Relaxed crystal structures

U2PdSb4 (P-4m2), relaxed in r2SCAN+rVV10:
{"group": "P-4m2", "cell": {"a": 4.381, "c": 9.396}, "sites": [["U", "2g", 0, 0.5, 0.2381], ["Pd", "1a", 0, 0, 0], ["Sb", "1c", 0.5, 0.5, 0.5], ["Sb", "1d", 0, 0, 0.5], ["Sb", "2g", 0, 0.5, 0.8442]]}

UPd2Ge2 (I4/mmm), relaxed in r2SCAN+rVV10:
{"group": "I4/mmm", "cell": {"a": 4.175, "c": 10.468}, "sites": [["U", "2a", 0, 0, 0], ["Pd", "4d", 0, 0.5, 0.25], ["Ge", "4e", 0, 0, 0.3839]]}

URu3C (Pm-3m), relaxed in r2SCAN+rVV10:
{"group": "Pm-3m", "cell": {"a": 4.137}, "sites": [["U", "1a", 0, 0, 0], ["Ru", "3c", 0, 0.5, 0.5], ["C", "1b", 0.5, 0.5, 0.5]]}

U2Ru5PdC2 (P4/mmm), relaxed in r2SCAN+rVV10:
{"group": "P4/mmm", "cell": {"a": 4.069, "c": 8.734}, "sites": [["U", "1a", 0, 0, 0], ["U", "1b", 0, 0, 0.5], ["Pd", "1c", 0.5, 0.5, 0], ["Ru", "1d", 0.5, 0.5, 0.5], ["Ru", "4i", 0, 0.5, 0.2776], ["C", "2h", 0.5, 0.5, 0.2411]]}

Th2Ru5PdC2 (P4/mmm), no spin, relaxed in r2SCAN+rVV10:
{"group": "P4/mmm", "cell": {"a": 4.2, "c": 8.499}, "sites": [["Th", "1a", 0, 0, 0], ["Th", "1b", 0, 0, 0.5], ["Pd", "1c", 0.5, 0.5, 0], ["Ru", "1d", 0.5, 0.5, 0.5], ["Ru", "4i", 0, 0.5, 0.2548], ["C", "2h", 0.5, 0.5, 0.2536]]}

UPdPt2 (P4/mmm), relaxed in r2SCAN+rVV10:
{"group": "P4/mmm", "cell": {"a": 4.129, "c": 4.123}, "sites": [["U", "1a", 0, 0, 0], ["Pd", "1c", 0.5, 0.5, 0], ["Pt", "2e", 0, 0.5, 0.5]]}

ThUPdPt5 (P4/mmm), relaxed in r2SCAN+rVV10:
{"group": "P4/mmm", "cell": {"a": 4.169, "c": 8.322}, "sites": [["U", "1a", 0, 0, 0], ["Th", "1b", 0, 0, 0.5], ["Pd", "1c", 0.5, 0.5, 0], ["Pt", "1d", 0.5, 0.5, 0.5], ["Pt", "4i", 0, 0.5, 0.2465]]}

ThUPdPt5 (P4/mmm), relaxed in r2SCAN:
{"group": "P4/mmm", "cell": {"a": 4.189, "c": 8.356}, "sites": [["U", "1a", 0, 0, 0], ["Th", "1b", 0, 0, 0.5], ["Pd", "1c", 0.5, 0.5, 0], ["Pt", "1d", 0.5, 0.5, 0.5], ["Pt", "4i", 0, 0.5, 0.2468]]}

Th2UPdPt6 (I4/mmm), relaxed in r2SCAN+rVV10:
{"group": "I4/mmm", "cell": {"a": 4.129, "c": 22.841}, "sites": [["U", "2a", 0, 0, 0], ["Pd", "2b", 0, 0, 0.5], ["Pt", "8g", 0, 0.5, 0.0887], ["Th", "4e", 0, 0, 0.1908], ["Pt", "4e", 0, 0, 0.3229]]}

U2Ir5PdB2 (P4/mmm), relaxed in r2SCAN+rVV10:
{"group": "P4/mmm", "cell": {"a": 4.192, "c": 8.709}, "sites": [["U", "1a", 0, 0, 0], ["U", "1b", 0, 0, 0.5], ["Pd", "1c", 0.5, 0.5, 0], ["Ir", "1d", 0.5, 0.5, 0.5], ["Ir", "4i", 0, 0.5, 0.2628], ["B", "2h", 0.5, 0.5, 0.2446]]}

Th3U2Pd2Pt13 (P4/mmm), relaxed in r2SCAN+rVV10:
{"group": "P4/mmm", "cell": {"a": 4.165, "c": 20.914}, "sites": [["Th", "1a", 0, 0, 0], ["Pt", "1c", 0.5, 0.5, 0], ["Pt", "4i", 0, 0.5, 0.1006], ["U", "2g", 0, 0, 0.1997], ["Pt", "2h", 0.5, 0.5, 0.1995], ["Pt", "4i", 0, 0.5, 0.2995], ["Th", "2g", 0, 0, 0.3988], ["Pd", "2h", 0.5, 0.5, 0.3997], ["Pt", "2e", 0, 0.5, 0.5]]}

Th3U2Pd2Pt13 (C2/m), relaxed in r2SCAN+rVV10:
{"group": "C2/m", "cell": {"a": 10.109, "b": 5.831, "c": 12.772, "beta": 105.21}, "sites": [["Th", "2a", 0, 0, 0], ["Pt", "2b", 0, 0.5, 0], ["Pd", "4e", 0.25, 0.25, 0], ["Th", "4i", 0.7328, 0, 0.204], ["Pt", "4i", 0.238, 0, 0.2002], ["Pt", "8j", 0.9777, 0.26, 0.1995], ["U", "4i", 0.1329, 0, 0.398], ["Pt", "4i", 0.629, 0, 0.403], ["Pt", "8j", 0.3867, 0.2437, 0.4024]]}

Th3U2Pd2Pt13 (C2/m), relaxed in r2SCAN+rVV10:
{"group": "C2/m", "cell": {"a": 10.201, "b": 5.887, "c": 12.107, "beta": 89.93}, "sites": [["Th", "2a", 0, 0, 0], ["Pt", "2b", 0, 0.5, 0], ["Pd", "4e", 0.25, 0.25, 0], ["U", "4i", 0.334, 0, 0.2016], ["Pt", "4i", 0.8328, 0, 0.1968], ["Pt", "8j", 0.585, 0.2474, 0.196], ["Th", "4i", 0.6669, 0, 0.4043], ["Pt", "4i", 0.1576, 0, 0.3954], ["Pt", "8j", 0.921, 0.2372, 0.3967]]}
